Relaxed crystal structures

In7Sn2 (P-31m), relaxed in r2SCAN:
{"group": "P-31m", "cell": {"a": 5.82, "c": 8.174}, "sites": [["In", "1a", 0, 0, 0], ["In", "6k", 0.3342, 0, 0.3349], ["Sn", "2c", "1/3", "2/3", 0]]}

In7Pb2 (P-31m), relaxed in r2SCAN:
{"group": "P-31m", "cell": {"a": 5.891, "c": 8.245}, "sites": [["In", "1a", 0, 0, 0], ["In", "6k", 0.3318, 0, 0.3395], ["Pb", "2c", "1/3", "2/3", 0]]}

In7Ge2 (P-31m), relaxed in r2SCAN:
{"group": "P-31m", "cell": {"a": 5.693, "c": 7.936}, "sites": [["In", "1a", 0, 0, 0], ["In", "6k", 0.3419, 0, 0.3224], ["Ge", "2c", "1/3", "2/3", 0]]}

Ga7Pb2 (P-31m), relaxed in r2SCAN:
{"group": "P-31m", "cell": {"a": 5.493, "c": 7.462}, "sites": [["Ga", "1a", 0, 0, 0], ["Ga", "6k", 0.3199, 0, 0.3527], ["Pb", "2c", "1/3", "2/3", 0]]}

Ga7Ge2 (P-31m), relaxed in r2SCAN:
{"group": "P-31m", "cell": {"a": 5.337, "c": 6.692}, "sites": [["Ga", "1a", 0, 0, 0], ["Ga", "6k", 0.333, 0, 0.3348], ["Ge", "2c", "1/3", "2/3", 0]]}

Ga7Pb2 (P-31m), relaxed in r2SCAN:
{"group": "P-31m", "cell": {"a": 6.344, "c": 5.806}, "sites": [["Ga", "1a", 0, 0, 0], ["Ga", "6k", 0.2909, 0, 0.3426], ["Pb", "2c", "1/3", "2/3", 0]]}
